Relaxed structures: Im-3m Ra(110) on I-42d CuAlTe2(110)

8 cells of Ra(110) on 3 of CuAlTe2(110), with [1-10] along [1-11]; the film is strained by +0.3% and −0.3% in the plane and +0.1% along its normal. The learned potential PET-MAD placed the film on the substrate, for up to three pairs of terminations. DFT then relaxed up to 6 Å on each side of the interface, with the rest of the substrate held and the rest of the film rigid, and the same atoms of each slab alone.

The interface (Al27Cu27Ra32Te54), relaxed in r2SCAN+rVV10:
140
Lattice="7.3394 0 0 0.1212 20.8014 0 0 0 44.8" pbc="T T F"
Te 7.248 2.566 6.802
Te 4.842 9.5 6.802
Te 2.436 16.433 6.802
Te 2.344 6.087 7.144
Te 7.277 13.021 7.144
Te 4.871 19.955 7.144
Cu 6.935 0.307 7.843
Cu 4.529 7.241 7.843
Cu 2.123 14.175 7.843
Al 1.873 3.648 7.935
Al 6.806 10.582 7.935
Al 4.4 17.515 7.935
Cu 6.497 3.397 9.096
Cu 4.091 10.33 9.096
Cu 1.685 17.264 9.096
Al 3.651 0.074 9.308
Te 3.84 2.682 9.333
Te 6.152 5.999 9.316
Al 1.245 7.007 9.308
Te 1.434 9.616 9.333
Te 3.746 12.933 9.316
Al 6.178 13.941 9.308
Te 6.367 16.549 9.333
Te 1.34 19.867 9.316
Te 0.058 2.599 11.395
Cu 2.492 3.472 11.378
Al 4.923 6.899 11.438
Te 4.991 9.533 11.395
Cu 0.086 10.406 11.378
Al 2.517 13.833 11.438
Te 2.585 16.466 11.395
Cu 5.019 17.339 11.378
Al 7.45 20.767 11.438
Te 2.444 6.05 11.467
Te 7.377 12.984 11.467
Te 4.971 19.918 11.467
Te 3.663 2.569 13.517
Te 1.257 9.503 13.517
Te 6.19 16.437 13.517
Cu 3.67 0 13.555
Al 6.136 3.467 13.555
Te 6.173 6.098 13.592
Cu 1.264 6.934 13.555
Al 3.73 10.401 13.555
Te 3.767 13.032 13.592
Cu 6.197 13.868 13.555
Al 1.324 17.334 13.555
Te 1.361 19.966 13.592
Te 2.504 6.098 15.644
Te 0.098 13.032 15.644
Te 5.031 19.966 15.644
Cu 0 0 15.682
Te 7.333 2.569 15.72
Al 2.467 3.467 15.682
Cu 4.933 6.934 15.682
Te 4.926 9.503 15.72
Al 0.061 10.401 15.682
Cu 2.527 13.868 15.682
Te 2.52 16.437 15.72
Al 4.994 17.334 15.682
Al 3.67 0 17.809
Te 3.707 2.631 17.847
Cu 6.136 3.467 17.809
Te 6.13 6.036 17.772
Al 1.264 6.934 17.809
Te 1.301 9.565 17.847
Cu 3.73 10.401 17.809
Te 3.724 12.97 17.772
Al 6.197 13.868 17.809
Te 6.234 16.499 17.847
Cu 1.324 17.334 17.809
Te 1.317 19.904 17.772
Al 0.004 0.028 19.916
Te 0.076 2.653 19.879
Cu 2.496 3.48 19.928
Al 4.919 6.952 19.922
Te 4.965 9.58 19.896
Cu 7.393 10.392 19.917
Al 2.485 13.889 19.897
Te 2.521 16.512 19.892
Cu 4.95 17.34 19.889
Te 2.452 6.038 20.009
Te 7.37 12.952 19.992
Te 5.002 19.896 19.983
Te 3.735 2.511 21.945
Te 1.229 9.49 21.998
Te 6.034 16.433 22.006
Al 1.145 17.285 22.006
Te 1.438 19.949 22.048
Al 6.178 3.425 22.07
Te 6.189 6.118 22.094
Al 3.685 10.368 22.065
Te 3.737 13.056 22.062
Cu 6.374 13.898 22.191
Cu 4.026 20.747 22.239
Cu 1.461 6.934 22.251
Cu 1.565 14.164 23.108
Cu 4.177 7.255 23.365
Cu 6.814 0.215 23.492
Te 0.151 2.585 24.22
Te 2.299 16.456 24.22
Te 4.921 9.573 24.262
Al 3.059 3.118 24.444
Te 5.004 19.7 24.399
Te 2.351 5.891 24.451
Al 0.452 10.117 24.492
Te 7.151 12.912 24.455
Al 5.078 16.915 24.553
Ra 3.504 13.181 25.703
Ra 6.156 6.129 25.778
Ra 1.758 19.846 25.84
Ra 5.363 1.377 26.896
Ra 2.65 8.488 26.965
Ra 7.233 15.623 26.96
Ra 1.949 3.756 27.529
Ra 6.679 11.018 27.554
Ra 3.03 16.338 30.162
Ra 6.596 19.065 30.425
Ra 2.914 11.334 30.517
Ra 2.647 0.755 30.622
Ra 6.285 3.564 30.702
Ra 6.516 8.325 30.662
Ra 2.836 6.101 30.834
Ra 6.589 13.764 30.85
Ra 6.449 0.818 34.273
Ra 2.794 3.418 34.273
Ra 6.479 6.018 34.273
Ra 2.824 8.619 34.273
Ra 6.509 11.219 34.273
Ra 2.855 13.819 34.273
Ra 6.539 16.419 34.273
Ra 2.885 19.019 34.273
Ra 3.288 0.818 37.994
Ra 6.973 3.419 37.994
Ra 3.318 6.019 37.994
Ra 7.003 8.619 37.994
Ra 3.348 11.219 37.994
Ra 7.033 13.819 37.994
Ra 3.379 16.419 37.994
Ra 7.063 19.02 37.994

The strained slab of Im-3m Ra(110) alone (Ra32), relaxed in r2SCAN+rVV10:
32
Lattice="7.3394 0 0 0.1212 20.8014 0 0 0 25.6" pbc="T T F"
Ra 6.865 0.814 7.289
Ra 3.21 3.416 7.297
Ra 6.895 6.008 7.292
Ra 3.24 8.602 7.298
Ra 6.925 11.198 7.291
Ra 3.272 13.797 7.293
Ra 6.958 16.401 7.292
Ra 3.303 19.009 7.29
Ra 2.722 0.809 10.959
Ra 6.409 3.409 10.963
Ra 2.753 6.009 10.964
Ra 6.436 8.605 10.963
Ra 2.78 11.205 10.963
Ra 6.466 13.802 10.961
Ra 2.811 16.405 10.959
Ra 6.497 19.01 10.957
Ra 6.378 0.799 14.667
Ra 2.723 3.399 14.667
Ra 6.408 6 14.667
Ra 2.754 8.6 14.667
Ra 6.438 11.2 14.667
Ra 2.784 13.8 14.667
Ra 6.469 16.4 14.667
Ra 2.814 19 14.667
Ra 3.217 0.799 18.388
Ra 6.902 3.4 18.388
Ra 3.247 6 18.388
Ra 6.932 8.6 18.388
Ra 3.278 11.2 18.388
Ra 6.962 13.8 18.388
Ra 3.308 16.401 18.388
Ra 6.993 19.001 18.388
